Relaxed structures: P42/nmc ZrO2(100) on P42/m PdS(101)

3 cells of ZrO2(100) on 1 of PdS(101), with [011] along [010]; the film is strained by +4.6% and +1.5% in the plane and −2.3% along its normal. The learned potential PET-MAD placed the film on the substrate, for up to three pairs of terminations. DFT then relaxed up to 6 Å on each side of the interface, with the rest of the substrate held and the rest of the film rigid, and the same atoms of each slab alone.

The interface (66 O, 40 Pd, 40 S and 33 Zr atoms), relaxed in r2SCAN+rVV10:
179
Lattice="6.4478 0 0 0 9.2379 0 0 0 56" pbc="T T F"
S 1.896 0.77 7.119
S 1.381 5.468 7.156
Pd 1.665 7.708 7.175
Pd 0.052 1.607 8.203
Pd 3.033 4.193 8.183
S 5.175 7.109 8.823
S 4.441 2.472 8.91
Pd 3.271 0.489 9.017
Pd 6.396 5.137 8.986
S 1.225 3.232 9.244
S 2.019 7.823 9.366
Pd 3.462 6.207 10.199
Pd 6.432 8.526 10.248
S 4.454 0.266 11.013
S 5.219 4.881 10.98
Pd 4.763 2.59 11.233
Pd 1.666 2.892 11.52
S 1.991 5.206 11.741
S 1.25 0.599 11.752
Pd 0 6.159 12.528
Pd 3.022 8.502 12.563
S 5.201 2.306 13.513
S 4.464 6.93 13.518
Pd 0 0.355 13.683
Pd 3.224 4.974 13.683
S 1.984 3.019 13.847
S 1.247 7.643 13.852
Pd 3.426 1.447 14.802
Pd 0 3.79 14.837
S 5.201 0.136 15.628
S 4.464 4.76 15.633
Pd 4.787 7.084 15.847
Pd 1.661 7.366 16.136
S 1.984 0.452 16.35
S 1.247 5.075 16.355
Pd 0 1.421 17.146
Pd 3.022 3.765 17.181
S 4.464 2.192 18.136
S 5.201 6.807 18.131
Pd 3.224 0.237 18.3
Pd 0 4.856 18.3
S 1.247 2.905 18.469
S 1.984 7.52 18.465
Pd 3.426 5.947 19.42
Pd 0 8.29 19.454
S 5.201 4.637 20.246
S 4.464 0.022 20.251
Pd 4.787 2.346 20.464
Pd 1.661 2.628 20.753
S 1.247 0.338 20.972
S 1.984 4.952 20.967
Pd 0 5.922 21.763
Pd 3.022 8.265 21.798
S 5.201 2.069 22.748
S 4.464 6.693 22.753
Pd 0 0.118 22.918
Pd 3.224 4.737 22.918
S 1.984 2.782 23.082
S 1.247 7.406 23.087
Pd 3.426 1.21 24.037
Pd 0 3.553 24.072
S 5.191 9.124 24.841
S 4.46 4.514 24.871
Pd 4.768 6.851 25.088
Pd 1.613 7.139 25.392
S 1.949 0.216 25.56
S 1.249 4.844 25.585
Pd 6.435 1.222 26.302
Pd 2.983 3.491 26.382
S 4.396 1.839 27.212
S 5.183 6.556 27.369
Pd 0.027 4.605 27.523
Pd 3.125 9.184 27.517
S 1.237 2.631 27.739
S 1.879 7.257 27.765
Pd 3.315 5.619 28.434
Pd 6.331 7.729 28.965
S 4.954 4.205 29.191
Pd 4.652 1.974 29.429
S 4.392 8.887 29.456
O 0.731 8.089 30.959
O 2.778 5.52 31.3
O 2.414 0.787 31.415
Zr 0.648 1.871 31.538
O 4.949 2.057 31.46
O 0.398 3.903 31.452
O 4.798 6.941 31.49
Zr 2.846 7.899 31.466
Zr 4.945 4.951 31.634
Zr 6.125 7.848 32.834
Zr 1.72 4.819 32.879
O 0.009 0.754 33.049
Zr 3.671 1.592 33.01
O 4.041 8.749 33.029
O 1.825 2.644 33.115
O 4.006 4.02 33.123
O 1.849 7.203 33.09
O 6.207 5.678 33.183
O 2.37 0.621 34.848
O 4.623 1.956 34.785
O 2.363 5.189 34.814
O 0.251 8.192 34.84
Zr 0.483 1.629 34.904
Zr 4.821 4.749 34.926
Zr 2.649 7.79 34.916
O 0.153 3.644 34.982
O 4.456 6.75 34.954
O 6.094 0.946 36.59
Zr 3.69 1.481 36.59
O 1.82 2.477 36.59
O 3.945 4.025 36.59
Zr 1.541 4.56 36.59
O 6.118 5.556 36.59
O 1.795 7.104 36.59
Zr 5.839 7.639 36.59
O 3.969 8.635 36.59
O 2.366 0.563 38.346
Zr 0.495 1.557 38.346
O 4.533 2.104 38.346
O 0.217 3.643 38.346
Zr 4.794 4.637 38.346
O 2.383 5.183 38.346
O 4.516 6.722 38.346
Zr 2.645 7.716 38.346
O 0.234 8.263 38.346
O 6.094 0.946 40.101
Zr 3.69 1.481 40.102
O 1.82 2.477 40.102
O 3.945 4.025 40.101
Zr 1.541 4.56 40.102
O 6.118 5.556 40.102
O 1.795 7.104 40.101
Zr 5.839 7.639 40.102
O 3.969 8.635 40.102
O 2.366 0.563 41.858
Zr 0.495 1.557 41.858
O 4.533 2.104 41.858
O 0.217 3.643 41.858
Zr 4.794 4.637 41.858
O 2.383 5.183 41.858
O 4.516 6.722 41.858
Zr 2.645 7.716 41.858
O 0.234 8.263 41.858
O 6.094 0.946 43.613
Zr 3.69 1.481 43.614
O 1.82 2.477 43.614
O 3.945 4.025 43.613
Zr 1.541 4.56 43.614
O 6.118 5.556 43.614
O 1.795 7.104 43.613
Zr 5.839 7.639 43.614
O 3.969 8.635 43.614
O 2.297 0.626 45.279
Zr 0.463 1.705 45.276
O 0.147 3.705 45.279
Zr 4.761 4.785 45.276
O 4.446 6.784 45.279
Zr 2.612 7.864 45.276
O 4.582 1.943 45.408
O 2.432 5.022 45.408
O 0.283 8.102 45.408
O 6.349 0.852 47.081
O 4.2 3.931 47.081
O 2.05 7.01 47.081
O 1.846 2.668 47.157
O 6.145 5.748 47.157
O 3.996 8.827 47.157
Zr 3.799 1.711 47.338
Zr 1.65 4.791 47.338
Zr 5.948 7.87 47.338
Zr 0.581 1.866 48.635
Zr 4.879 4.945 48.635
Zr 2.73 8.025 48.635
O 2.443 0.833 48.88
O 4.975 2.032 48.923
O 0.294 3.912 48.88
O 2.826 5.111 48.923
O 4.593 6.992 48.88
O 0.677 8.191 48.923

The strained slab of P42/nmc ZrO2(100) alone (66 O and 33 Zr atoms), relaxed in r2SCAN+rVV10:
99
Lattice="6.4478 0 0 0 9.2379 0 0 0 30.72" pbc="T T F"
O 4.963 2.056 6.547
O 2.814 5.135 6.547
O 0.664 8.214 6.547
O 2.455 0.804 6.592
O 0.306 3.883 6.592
O 4.604 6.962 6.592
Zr 0.583 1.826 6.831
Zr 4.882 4.905 6.831
Zr 2.732 7.984 6.831
Zr 3.797 1.688 8.12
Zr 1.648 4.767 8.12
Zr 5.946 7.846 8.12
O 1.827 2.629 8.311
O 6.126 5.708 8.311
O 3.977 8.787 8.311
O 6.302 0.842 8.378
O 4.152 3.921 8.379
O 2.003 7 8.378
O 4.56 1.938 10.056
O 2.411 5.017 10.056
O 0.261 8.096 10.056
O 2.283 0.594 10.189
Zr 0.454 1.669 10.189
O 0.134 3.673 10.189
Zr 4.753 4.749 10.189
O 4.433 6.752 10.189
Zr 2.603 7.828 10.189
O 6.075 0.925 11.849
Zr 3.671 1.46 11.85
O 1.801 2.456 11.85
O 3.926 4.004 11.849
Zr 1.522 4.539 11.85
O 6.1 5.535 11.85
O 1.776 7.084 11.849
Zr 5.821 7.619 11.85
O 3.95 8.615 11.85
O 2.348 0.543 13.606
Zr 0.477 1.537 13.606
O 4.514 2.083 13.606
O 0.198 3.622 13.606
Zr 4.775 4.616 13.606
O 2.365 5.163 13.606
O 4.497 6.701 13.606
Zr 2.626 7.695 13.606
O 0.215 8.242 13.606
O 6.075 0.925 15.361
Zr 3.671 1.46 15.361
O 1.801 2.456 15.362
O 3.926 4.004 15.361
Zr 1.522 4.539 15.361
O 6.1 5.535 15.362
O 1.776 7.084 15.361
Zr 5.821 7.619 15.361
O 3.95 8.615 15.362
O 2.348 0.543 17.118
Zr 0.477 1.537 17.118
O 4.514 2.083 17.118
O 0.198 3.622 17.118
Zr 4.775 4.616 17.118
O 2.365 5.163 17.118
O 4.497 6.701 17.118
Zr 2.626 7.695 17.118
O 0.215 8.242 17.118
O 6.075 0.925 18.872
Zr 3.671 1.46 18.873
O 1.801 2.456 18.873
O 3.926 4.004 18.872
Zr 1.522 4.539 18.873
O 6.1 5.535 18.873
O 1.776 7.084 18.872
Zr 5.821 7.619 18.873
O 3.95 8.615 18.873
O 2.278 0.605 20.538
Zr 0.444 1.685 20.535
O 0.129 3.684 20.538
Zr 4.742 4.764 20.535
O 4.427 6.764 20.538
Zr 2.593 7.843 20.535
O 4.563 1.923 20.668
O 2.414 5.002 20.668
O 0.264 8.081 20.668
O 6.33 0.831 22.341
O 4.181 3.91 22.341
O 2.032 6.99 22.341
O 1.828 2.648 22.417
O 6.126 5.727 22.417
O 3.977 8.806 22.417
Zr 3.78 1.691 22.597
Zr 1.631 4.77 22.597
Zr 5.929 7.849 22.597
Zr 0.562 1.845 23.895
Zr 4.86 4.925 23.895
Zr 2.711 8.004 23.895
O 2.424 0.813 24.14
O 0.275 3.892 24.14
O 4.574 6.971 24.14
O 4.957 2.011 24.183
O 2.807 5.091 24.183
O 0.658 8.17 24.183

The interface (66 O, 40 Pd, 40 S and 33 Zr atoms), relaxed in r2SCAN+rVV10:
179
Lattice="6.4478 0 0 0 9.2379 0 0 0 56" pbc="T T F"
S 4.444 3.165 6.822
S 1.29 2.701 7.014
Pd 2.683 4.345 7.757
Pd 3.212 1.662 8.142
Pd 6.192 4.043 8.14
S 5.13 0.499 8.809
S 4.391 5.277 9.002
Pd 4.626 7.566 9.255
S 1.228 5.336 9.535
Pd 1.608 7.619 9.504
S 1.868 0.654 9.672
Pd 6.355 1.709 10.387
Pd 2.976 4.091 10.551
S 4.401 2.461 11.429
S 5.215 7.052 11.431
Pd 3.186 0.486 11.597
Pd 6.428 5.062 11.556
S 1.209 3.124 11.766
S 1.985 7.767 11.796
Pd 3.426 6.184 12.704
Pd 0 8.527 12.739
S 4.464 0.26 13.535
S 5.201 4.874 13.53
Pd 4.787 2.583 13.748
Pd 1.661 2.865 14.038
S 1.247 0.575 14.256
S 1.984 5.189 14.251
Pd 0 6.159 15.047
Pd 3.022 8.502 15.082
S 5.201 2.306 16.032
S 4.464 6.93 16.037
Pd 0 0.355 16.202
Pd 3.224 4.974 16.202
S 1.984 3.019 16.366
S 1.247 7.643 16.371
Pd 3.426 1.447 17.321
Pd 0 3.79 17.356
S 5.201 0.136 18.147
S 4.464 4.76 18.152
Pd 4.787 7.084 18.366
Pd 1.661 7.366 18.655
S 1.984 0.452 18.869
S 1.247 5.075 18.873
Pd 0 1.421 19.665
Pd 3.022 3.765 19.7
S 5.201 6.807 20.65
S 4.464 2.192 20.655
Pd 3.224 0.237 20.819
Pd 0 4.856 20.819
S 1.247 2.905 20.988
S 1.984 7.52 20.983
Pd 3.426 5.947 21.939
Pd 0 8.29 21.974
S 4.464 0.022 22.77
S 5.201 4.637 22.765
Pd 4.787 2.346 22.983
Pd 1.661 2.628 23.273
S 1.247 0.338 23.491
S 1.984 4.952 23.486
Pd 0 5.922 24.282
Pd 3.022 8.265 24.317
S 5.151 2.007 25.277
S 4.462 6.7 25.276
Pd 3.236 4.728 25.42
Pd 0.005 0.11 25.454
S 2.014 2.715 25.607
S 1.266 7.439 25.566
Pd 0.003 3.481 26.541
Pd 3.434 1.113 26.666
S 4.522 4.528 27.311
S 5.27 9.066 27.442
Pd 4.968 6.755 27.605
Pd 1.625 7.108 27.79
S 1.205 4.908 27.924
S 2.079 0.053 28.373
Pd 0.126 1.249 28.764
Pd 2.984 3.66 28.754
S 4.532 2.124 29.539
Pd 0.02 5.618 29.645
S 1.306 2.817 30.138
O 2.063 2.036 31.368
O 5.548 5.933 31.468
O 1.581 7.058 31.585
Zr 5.399 2.976 31.697
O 3.612 8.534 31.84
Zr 1.494 9.161 31.828
O 6.099 0.983 31.878
O 3.704 4.158 31.864
Zr 3.505 6.29 31.921
O 0.264 3.747 33.11
Zr 0.27 6.178 33.14
Zr 4.782 0.043 33.303
Zr 2.509 3.183 33.313
O 4.407 2.18 33.37
O 0.244 8.28 33.413
O 2.175 0.851 33.465
O 2.263 5.412 33.463
O 4.535 6.829 33.557
O 6.102 1.083 35.148
O 1.658 2.801 35.13
Zr 5.856 3.174 35.116
O 3.913 4.107 35.092
O 6.186 5.539 35.082
O 3.874 8.859 35.114
Zr 1.482 0.007 35.197
Zr 3.544 6.16 35.225
O 1.804 7.243 35.332
Zr 4.735 0.155 36.886
O 2.331 0.69 36.885
O 4.456 2.238 36.886
Zr 2.586 3.234 36.886
O 0.182 3.769 36.885
O 2.307 5.318 36.886
Zr 0.436 6.314 36.886
O 4.48 6.849 36.885
O 0.157 8.397 36.886
Zr 1.482 0.078 38.642
O 6.059 1.073 38.642
O 1.743 2.611 38.642
Zr 5.78 3.158 38.642
O 3.909 4.152 38.642
O 6.041 5.69 38.642
Zr 3.631 6.237 38.642
O 1.76 7.231 38.642
O 3.892 8.77 38.642
Zr 4.735 0.155 40.397
O 2.331 0.69 40.397
O 4.456 2.238 40.397
Zr 2.586 3.234 40.397
O 0.182 3.769 40.397
O 2.307 5.318 40.397
Zr 0.436 6.314 40.397
O 4.48 6.849 40.397
O 0.157 8.397 40.397
Zr 1.482 0.078 42.154
O 6.059 1.073 42.154
O 1.743 2.611 42.154
Zr 5.78 3.158 42.154
O 3.909 4.152 42.154
O 6.041 5.69 42.154
Zr 3.631 6.237 42.154
O 1.76 7.231 42.154
O 3.892 8.77 42.154
Zr 4.735 0.155 43.909
O 2.331 0.69 43.908
O 4.456 2.238 43.909
Zr 2.586 3.234 43.909
O 0.182 3.769 43.908
O 2.307 5.318 43.909
Zr 0.436 6.314 43.909
O 4.48 6.849 43.908
O 0.157 8.397 43.909
O 6.128 1.01 45.574
Zr 5.813 3.01 45.571
O 3.979 4.089 45.574
Zr 3.664 6.089 45.571
O 1.83 7.169 45.574
Zr 1.514 9.168 45.571
O 1.694 2.772 45.704
O 5.992 5.851 45.704
O 3.843 8.931 45.704
O 2.076 0.784 47.376
O 6.375 3.864 47.376
O 4.225 6.943 47.376
O 4.429 2.047 47.453
O 2.28 5.126 47.453
O 0.131 8.205 47.453
Zr 2.477 3.004 47.633
Zr 0.328 6.083 47.633
Zr 4.626 9.162 47.633
Zr 5.695 2.849 48.931
Zr 3.546 5.928 48.931
Zr 1.397 9.008 48.931
O 5.982 0.803 49.175
O 1.3 2.683 49.219
O 3.832 3.882 49.175
O 5.599 5.762 49.219
O 1.683 6.961 49.175
O 3.45 8.842 49.219
